Relaxed structures: Fm-3m VH2(111) on P21/c ZnAs2(010)

9 cells of VH2(111) on 1 of ZnAs2(010), with [2-31] along [001]; the film is strained by +4.8% and +1.0% in the plane and −1.7% along its normal. The learned potential PET-MAD placed the film on the substrate, for up to three pairs of terminations. DFT then relaxed up to 6 Å on each side of the interface, with the rest of the substrate held and the rest of the film rigid, and the same atoms of each slab alone.

The interface (48 As, 72 H, 36 V and 24 Zn atoms), relaxed in r2SCAN+rVV10:
180
Lattice="7.9776 0 0 -1.9976 9.0437 0 0 0 46.08" pbc="T T F"
As 2.816 2.273 6.601
As 7.135 2.181 6.651
As 0.96 3.699 7.327
Zn 4.984 3.024 7.482
As 2.988 0.725 8.479
As 7.011 0.692 8.584
Zn -0.957 8.571 9.049
Zn 2.973 8.605 8.995
Zn 1.009 3.545 9.748
As 4.984 3.462 9.964
As 2.959 2.175 10.475
As 7.024 2.215 10.514
As -1.022 6.784 10.628
As 3.027 6.847 10.643
As 1.02 5.53 11.146
Zn 4.974 5.451 11.34
As -1 8.435 12.424
Zn 2.991 0.737 12.465
Zn 6.98 0.737 12.456
As 2.989 8.435 12.497
Zn 0.99 5.524 13.602
As 4.995 5.555 13.799
As 2.977 6.844 14.316
As -0.981 6.885 14.288
As 3.003 2.2 14.431
As 6.961 2.159 14.458
As 0.985 3.489 14.948
Zn 4.99 3.52 15.145
As 2.991 0.608 16.25
As 6.98 0.608 16.322
Zn -1 8.307 16.291
Zn 2.988 8.307 16.282
Zn 1.001 3.52 17.427
As 4.974 3.489 17.625
As 2.972 2.159 18.114
As 6.992 2.2 18.141
As -1.012 6.844 18.257
As 3.008 6.885 18.284
As 1.006 5.555 18.773
Zn 4.979 5.524 18.97
Zn 2.991 0.737 20.116
Zn 6.98 0.737 20.107
As -1 8.435 20.075
As 2.989 8.435 20.148
Zn 0.99 5.524 21.253
As 4.995 5.555 21.45
As -0.981 6.885 21.939
As 2.977 6.844 21.967
As 3.003 2.2 22.082
As 6.961 2.159 22.109
As 0.985 3.489 22.599
Zn 4.99 3.52 22.796
As 2.991 0.608 23.901
Zn -1 8.307 23.942
Zn 2.988 8.307 23.933
As 6.98 0.608 23.973
Zn 1.008 3.615 25.068
As 4.965 3.506 25.235
As 2.952 2.212 25.737
As 7.005 2.267 25.763
As -0.969 6.845 25.94
As 3.007 6.905 25.942
As 1.064 5.548 26.542
Zn 4.979 5.531 26.567
Zn 6.886 0.545 27.419
Zn 2.901 0.544 27.472
As -1.089 8.394 27.836
As 2.905 8.422 27.849
As 4.982 5.166 29.009
Zn 1.162 5.497 29.16
As -1.038 6.54 29.468
As 3.367 6.83 29.694
H 6.555 0.675 31.038
H 3.688 1.692 31.035
H 0.811 2.659 31.044
H 5.99 3.618 31.123
H -0.538 8.773 31.133
H 3.079 4.634 31.158
H 5.28 6.767 31.347
H 2.266 7.873 31.31
H 0.213 5.736 31.352
V 4.798 4.97 31.75
V 0.269 1.03 31.834
V 5.404 1.993 31.842
V 2.522 2.994 31.803
V -0.293 4.012 31.823
V 1.914 6.057 31.768
V 4.029 8.047 31.796
V 3.128 0.103 31.897
V -1.008 7.093 31.858
H 4.878 0.35 32.324
H 1.961 1.384 32.319
H 7.12 2.347 32.305
H 4.249 3.319 32.284
H 1.418 4.349 32.305
H 6.505 5.351 32.295
H 3.619 6.335 32.332
H 0.72 7.412 32.328
H 5.759 8.398 32.313
H 4.74 5.037 33.541
H 3.192 0.017 33.626
H 0.307 1.022 33.579
H 5.407 2.032 33.58
H 2.523 3.037 33.551
H -0.358 4.04 33.568
H 1.85 6.04 33.557
H -1.024 7.045 33.636
H 4.066 8.046 33.587
V 4.913 0.35 34.117
V 2.032 1.355 34.11
V 7.124 2.353 34.101
V 4.239 3.362 34.093
V 1.354 4.357 34.103
V 6.445 5.358 34.101
V 3.563 6.36 34.093
V 0.699 7.368 34.128
V 5.787 8.38 34.119
H 6.618 0.679 34.675
H 3.736 1.692 34.679
H 0.852 2.684 34.672
H 5.947 3.684 34.668
H 3.063 4.688 34.664
H 0.182 5.686 34.671
H 5.268 6.696 34.669
H 2.408 7.706 34.672
H -0.48 8.719 34.68
H 4.872 0.358 35.932
H 1.991 1.363 35.932
H 7.087 2.368 35.932
H 4.206 3.373 35.932
H 1.325 4.378 35.932
H 6.421 5.382 35.932
H 3.54 6.387 35.932
H 0.659 7.392 35.932
H 5.755 8.397 35.932
V 6.586 0.687 36.481
V 3.705 1.692 36.481
V 0.824 2.697 36.481
V 5.92 3.702 36.481
V 3.039 4.707 36.481
V 0.158 5.711 36.481
V 5.254 6.716 36.481
V 2.373 7.721 36.481
V -0.508 8.726 36.481
H 3.205 0.008 37.038
H 0.324 1.013 37.038
H 5.42 2.018 37.038
H 2.539 3.022 37.038
H -0.342 4.027 37.038
H 4.755 5.032 37.038
H 1.873 6.037 37.038
H -1.008 7.042 37.038
H 4.089 8.047 37.038
H 6.59 0.672 38.315
H 3.709 1.676 38.315
H 0.828 2.681 38.315
H 5.924 3.686 38.315
H 3.043 4.691 38.315
H 0.162 5.696 38.315
H 5.258 6.701 38.315
H 2.377 7.706 38.315
H -0.504 8.71 38.315
V 0.335 0.994 38.777
V 5.432 1.999 38.777
V 2.551 3.004 38.777
V -0.33 4.009 38.777
V 4.766 5.014 38.777
V 1.885 6.019 38.777
V -0.996 7.023 38.777
V 4.1 8.028 38.777
V 1.219 9.033 38.777
H 4.913 0.327 39.508
H 2.032 1.332 39.508
H 7.129 2.336 39.508
H 4.248 3.341 39.508
H 1.366 4.346 39.508
H 6.463 5.351 39.508
H 3.582 6.356 39.508
H 0.701 7.361 39.508
H 5.797 8.366 39.508

The strained slab of Fm-3m VH2(111) alone (72 H and 36 V atoms), relaxed in r2SCAN+rVV10:
108
Lattice="7.9776 0 0 -1.9976 9.0437 0 0 0 21.6" pbc="T T F"
H 6.632 0.678 6.565
H 3.751 1.683 6.565
H 0.87 2.688 6.565
H 5.966 3.693 6.565
H 3.085 4.697 6.565
H 0.204 5.702 6.565
H 5.3 6.707 6.565
H 2.419 7.712 6.565
H -0.462 8.717 6.565
V 3.238 0.004 7.335
V 0.357 1.009 7.334
V 5.454 2.014 7.335
V 2.572 3.019 7.334
V -0.309 4.024 7.334
V 4.788 5.029 7.335
V 1.906 6.033 7.335
V -0.975 7.038 7.334
V 4.122 8.043 7.335
H 4.96 0.328 7.794
H 2.079 1.332 7.794
H 7.175 2.337 7.794
H 4.294 3.342 7.794
H 1.413 4.347 7.794
H 6.509 5.352 7.794
H 3.628 6.357 7.794
H 0.747 7.361 7.794
H 5.843 8.366 7.794
H 3.227 0.002 9.071
H 0.346 1.007 9.07
H 5.442 2.012 9.071
H 2.561 3.017 9.071
H -0.32 4.022 9.071
H 4.776 5.027 9.071
H 1.895 6.031 9.071
H -0.986 7.036 9.071
H 4.11 8.041 9.071
V 4.945 0.327 9.602
V 2.063 1.332 9.602
V 7.16 2.337 9.602
V 4.279 3.341 9.602
V 1.398 4.346 9.602
V 6.494 5.351 9.602
V 3.613 6.356 9.602
V 0.732 7.361 9.602
V 5.828 8.366 9.602
H 6.653 0.659 10.166
H 3.772 1.663 10.166
H 0.891 2.668 10.166
H 5.987 3.673 10.166
H 3.106 4.678 10.166
H 0.225 5.683 10.166
H 5.322 6.688 10.166
H 2.44 7.693 10.166
H -0.441 8.697 10.166
H 4.916 0.343 11.425
H 2.035 1.348 11.425
H 7.131 2.352 11.425
H 4.25 3.357 11.425
H 1.369 4.362 11.425
H 6.466 5.367 11.425
H 3.584 6.372 11.425
H 0.703 7.377 11.425
H 5.8 8.382 11.425
V 6.63 0.672 11.975
V 3.749 1.677 11.975
V 0.868 2.681 11.975
V 5.964 3.686 11.975
V 3.083 4.691 11.975
V 0.202 5.696 11.975
V 5.299 6.701 11.975
V 2.417 7.706 11.975
V -0.464 8.71 11.975
H 0.369 0.997 12.532
H 5.465 2.002 12.532
H 2.584 3.007 12.532
H -0.297 4.012 12.532
H 4.799 5.017 12.532
H 1.918 6.022 12.532
H -0.963 7.027 12.532
H 4.133 8.031 12.532
H 1.252 9.036 12.532
H 6.635 0.656 13.809
H 3.753 1.661 13.809
H 0.872 2.666 13.809
H 5.969 3.671 13.809
H 3.088 4.676 13.809
H 0.206 5.681 13.809
H 5.303 6.685 13.809
H 2.422 7.69 13.809
H -0.459 8.695 13.809
V 0.38 0.979 14.271
V 5.476 1.984 14.271
V 2.595 2.989 14.271
V -0.286 3.993 14.271
V 4.81 4.998 14.271
V 1.929 6.003 14.271
V -0.952 7.008 14.271
V 4.144 8.013 14.271
V 1.263 9.018 14.271
H 4.958 0.311 15.002
H 2.077 1.316 15.002
H 7.173 2.321 15.002
H 4.292 3.326 15.002
H 1.411 4.331 15.002
H 6.507 5.336 15.002
H 3.626 6.34 15.002
H 0.745 7.345 15.002
H 5.841 8.35 15.002
